Relaxed structures from a DFT study of interstitial F in amorphous InGaZnO4 of low density (5.24 g/cm³)

They can include metastable forms and reference structures, such as a clean host or a free molecule. Learned potentials proposed many of the starting structures, and made any amorphous part.

A periodic cell (FGa24In24O96Zn24, charge -1), relaxed in r2SCAN:
169
Lattice="13.3354 0 0 0 13.3354 0 0 0 13.3354" pbc="T T T"
Ga 11.097 1.251 0.089
O 13.27 5.095 0.084
O 6.213 8.972 0.103
In 12.883 9.691 0.222
O 9.34 1.837 0.399
O 6.714 0.519 0.5
O 4.641 3.331 0.527
Zn 7.38 7.407 0.542
O 4.426 11.332 0.494
Ga 9.016 3.626 0.644
Ga 5.609 4.919 0.626
In 1.103 6.678 0.568
O 3.124 6.947 0.614
O 10.917 9.936 0.837
Zn 5.015 13.064 0.837
Zn 0.146 3.407 0.899
Zn 6.115 2.261 1.149
O 7.219 3.949 1.076
Ga 2.023 0.898 1.301
O 8.827 12.342 1.432
O 1.794 2.7 1.49
O 11.538 0.223 1.605
O 0.091 8.194 1.59
In 5.59 10.06 1.723
O 3.699 0.541 1.961
In 10.746 11.63 1.967
In 3.4 3.761 2.2
O 12.147 2.905 2.256
O 9.561 4.274 2.311
O 4.908 5.308 2.327
O 7.719 6.744 2.333
O 4.008 8.917 2.435
O 12.928 10.789 2.404
In 7.523 0.026 2.628
O 0.777 0.335 2.606
O 1.983 5.417 2.657
In 3.643 6.883 2.737
Ga 12.487 1.219 2.841
Zn 7.738 4.872 2.871
O 5.905 11.926 2.888
O 6.26 1.62 3.043
O 2.485 11.444 3.036
Ga 11.126 4.146 3.215
Ga 13.165 9.055 3.191
O 6.871 9.338 3.281
Ga 0.754 11.938 3.262
O 12.369 5.539 3.364
Ga 2.97 9.763 3.671
In 4.083 12.68 3.798
Ga 0.718 4.941 3.91
Ga 7.576 7.736 3.863
O 10.414 11.339 3.995
O 4.004 3.113 4.148
O 1.422 8.93 4.114
O 6.894 4.113 4.445
O 11.973 8.527 4.425
Ga 5.785 2.682 4.465
O 0.796 3.193 4.5
O 11.983 1.064 4.573
O 8.15 0.141 4.686
O 3.489 7.28 4.822
O 4.189 10.523 4.816
In 6.5 10.723 4.76
O 9.039 8.17 4.908
Zn 10.404 9.572 4.886
O 11.035 3.708 4.969
Zn 12.105 6.636 4.957
O 0.253 11.898 5.045
O 2.896 0.366 5.116
O 6.528 6.823 5.16
Ga 9.471 12.306 5.243
In 2.507 2.345 5.333
O 0.702 5.87 5.546
Zn 12.516 2.703 5.598
Zn 1.731 7.612 5.592
O 5.576 12.428 5.715
O 8.946 5.417 5.76
O 8.314 10.999 5.791
Ga 12.381 13.099 5.769
Ga 7.132 5.208 5.907
Ga 6.905 0.307 6.146
O 5.963 1.925 6.184
In 4.943 7.749 6.234
Zn 1.696 12.679 6.188
Zn 9.886 3.836 6.437
Ga 9.44 7.06 6.364
O 6.2 9.525 6.543
O 10.756 12.697 6.515
O 11.237 6.861 6.652
F 8.982 2.038 6.797
In 4.408 10.801 6.906
O 0.268 0.464 6.97
O 10.396 9.637 7.007
Zn 0.851 4.568 7.052
O 1.99 2.91 7.21
O 0.889 8.348 7.165
In 8.191 9.716 7.433
O 12.725 3.168 7.495
O 3.642 8.899 7.472
O 2.53 11.671 7.546
O 7.044 4.527 7.628
In 12.133 8.473 7.609
O 5.157 6.454 7.84
O 8.36 7.658 7.751
Zn 11.103 11.296 7.788
O 7.605 13.168 7.777
Zn 1.366 10.175 7.998
Ga 0.789 1.744 8.213
In 5.828 2.532 8.285
O 12.772 10.418 8.343
O 10.086 4.036 8.351
O 1.631 5.365 8.634
In 8.88 1.11 8.789
In 6.857 6.778 8.944
O 4.807 11.118 8.948
Ga 8.385 4.208 8.976
Zn 3.82 5.486 8.955
In 1.503 7.432 9.028
O 5.171 0.634 9.125
Ga 11.63 3.12 9.078
O 2.245 1.074 9.232
O 4.416 3.7 9.17
In 3.405 12.764 9.233
O 8 10.642 9.301
O 7.585 2.609 9.422
O 12.768 7.575 9.42
O 10.661 1.581 9.523
In 6.484 12.334 9.521
In 4.186 8.9 9.554
O 10.791 11.894 9.607
O 1.985 9.443 9.712
O 13.128 1.91 9.798
Zn 3.069 2.663 9.931
O 3.312 7.008 10.008
Zn 0.819 4.434 10.123
O 8.12 5.638 10.097
O 6.184 8.394 10.062
O 12.256 4.459 10.232
Zn 12.445 10.823 10.258
Ga 9.208 11.577 10.381
Zn 11.738 0.284 10.491
O 8.216 13.181 10.584
O 13.308 12.446 10.804
O 1.882 3.364 11.235
Ga 12.319 7.778 11.158
O 3.071 12.117 11.229
O 6.029 11.353 11.406
In 7.133 9.53 11.545
Zn 0.62 1.948 11.624
Zn 9.158 6.295 11.606
Zn 1.901 9.24 11.643
O 11.754 9.527 11.558
O 3.878 9.241 11.749
O 11.079 6.69 11.846
O 8.814 10.857 12.022
Ga 4.344 11.024 12.044
Ga 1.353 12.306 11.977
In 11.65 4.666 12.186
O 0.566 7.891 12.186
O 10.629 13.304 12.2
O 8.555 8.025 12.346
O 9.612 4.567 12.556
Zn 9.972 9.358 12.629
O 12.317 2.505 12.775
Zn 4.54 7.709 12.844
O 1.183 10.671 12.806
In 8.548 13.21 12.797
O 1.389 0.551 12.93
O 5.955 6.333 12.937

A periodic cell (FGa24In24O96Zn24, charge -1), relaxed in HSE06:
169
Lattice="13.3354 0 0 0 13.3354 0 0 0 13.3354" pbc="T T T"
Ga 11.094 1.264 0.09
O 13.266 5.099 0.098
O 6.213 8.973 0.133
In 12.861 9.763 0.235
O 9.341 1.869 0.382
O 6.695 0.543 0.487
In 1.089 6.699 0.512
O 4.457 11.325 0.485
O 4.636 3.345 0.557
Ga 9.019 3.651 0.648
Ga 5.597 4.928 0.65
O 3.091 6.965 0.649
Zn 7.374 7.398 0.558
O 10.899 9.987 0.823
Zn 5.003 13.07 0.826
Zn 0.15 3.412 0.914
O 7.224 3.974 1.074
Zn 6.129 2.285 1.152
Ga 2.023 0.904 1.299
O 8.793 12.391 1.413
O 1.804 2.701 1.504
O 0.057 8.206 1.516
O 11.51 0.224 1.605
In 5.582 10.059 1.739
O 3.686 0.516 1.964
In 10.686 11.656 1.952
In 3.4 3.767 2.226
O 12.151 2.893 2.265
O 9.571 4.274 2.315
O 4.887 5.324 2.336
O 7.724 6.753 2.357
O 12.935 10.777 2.388
O 4.025 8.906 2.46
In 7.492 0.027 2.637
O 0.759 0.315 2.573
O 2.005 5.396 2.71
Ga 12.478 1.204 2.835
In 3.619 6.881 2.762
Zn 7.753 4.878 2.882
O 5.888 11.929 2.9
O 6.278 1.642 3.042
O 2.477 11.424 3.031
Ga 13.17 9.035 3.143
Ga 11.131 4.13 3.224
Ga 0.751 11.928 3.244
O 6.864 9.352 3.296
O 12.374 5.515 3.382
Ga 2.969 9.753 3.675
In 4.058 12.662 3.792
Ga 0.722 4.933 3.934
Ga 7.57 7.749 3.877
O 10.379 11.33 3.963
O 1.429 8.876 4.053
O 4.01 3.102 4.159
O 11.974 8.516 4.368
Ga 5.795 2.683 4.475
O 0.807 3.193 4.53
O 6.891 4.123 4.452
O 11.997 1.048 4.567
O 8.142 0.133 4.682
O 3.504 7.297 4.844
O 4.163 10.541 4.826
In 6.487 10.728 4.769
O 9.037 8.178 4.912
Zn 10.422 9.561 4.866
O 11.019 3.68 4.969
Zn 12.113 6.646 4.953
O 0.265 11.898 5.027
O 2.895 0.371 5.099
O 6.538 6.827 5.175
Ga 9.468 12.3 5.229
In 2.518 2.343 5.342
Zn 12.512 2.693 5.598
O 0.7 5.872 5.556
Zn 1.73 7.611 5.589
O 5.577 12.415 5.727
O 8.944 5.432 5.8
O 8.297 11.019 5.79
Ga 12.393 13.087 5.759
Ga 7.133 5.208 5.917
Ga 6.903 0.296 6.149
O 5.963 1.912 6.184
Zn 1.706 12.679 6.182
In 4.961 7.742 6.25
Zn 9.877 3.833 6.444
Ga 9.443 7.081 6.371
O 6.202 9.525 6.53
O 10.772 12.664 6.484
O 11.24 6.895 6.643
F 8.992 2.026 6.808
In 4.408 10.789 6.911
O 0.269 0.451 6.964
O 10.409 9.641 6.99
Zn 0.852 4.557 7.063
O 1.984 2.891 7.208
O 0.895 8.364 7.164
In 8.199 9.736 7.411
O 12.723 3.157 7.502
O 3.68 8.889 7.488
O 2.538 11.669 7.543
O 7.046 4.462 7.603
In 12.142 8.482 7.614
O 5.229 6.454 7.848
O 8.373 7.695 7.758
Zn 11.094 11.296 7.799
O 7.588 13.204 7.794
Zn 1.359 10.188 8.015
Ga 0.785 1.726 8.213
In 5.839 2.522 8.284
O 10.077 4.023 8.365
O 12.764 10.414 8.358
O 1.631 5.381 8.63
In 8.858 1.129 8.808
Zn 3.862 5.488 8.945
O 4.804 11.129 8.94
Ga 8.369 4.212 8.966
In 6.889 6.842 8.97
In 1.513 7.439 9.02
O 5.17 0.634 9.141
Ga 11.626 3.102 9.079
O 4.417 3.686 9.142
O 2.248 1.057 9.222
O 7.998 10.694 9.241
In 3.413 12.762 9.231
O 7.575 2.619 9.442
O 12.779 7.585 9.404
O 10.65 1.565 9.507
In 6.478 12.331 9.518
In 4.191 8.906 9.563
O 10.776 11.875 9.623
O 2.001 9.437 9.707
O 13.117 1.875 9.791
Zn 3.082 2.645 9.925
O 3.33 7.015 9.97
Zn 0.827 4.447 10.114
O 8.123 5.653 10.075
O 6.192 8.426 10.083
O 12.264 4.42 10.248
Zn 12.43 10.822 10.271
Ga 9.181 11.575 10.379
Zn 11.719 0.273 10.491
O 8.2 13.18 10.608
O 13.29 12.436 10.841
Ga 12.349 7.766 11.148
O 1.882 3.356 11.211
O 3.071 12.105 11.222
O 6.027 11.334 11.39
Zn 0.621 1.948 11.612
Zn 9.174 6.29 11.598
Zn 1.902 9.237 11.638
In 7.122 9.52 11.594
O 11.793 9.505 11.591
O 11.1 6.681 11.813
O 3.881 9.238 11.754
O 8.811 10.797 11.983
Ga 4.348 11.019 12.039
Ga 1.36 12.306 11.976
O 0.629 7.814 12.093
In 11.665 4.67 12.187
O 10.6 13.326 12.208
O 8.551 8 12.368
O 9.638 4.581 12.569
Zn 9.978 9.336 12.621
O 12.325 2.503 12.788
O 1.176 10.666 12.797
In 8.531 13.291 12.793
O 1.413 0.548 12.924
Zn 4.52 7.709 12.874
O 5.933 6.338 12.96
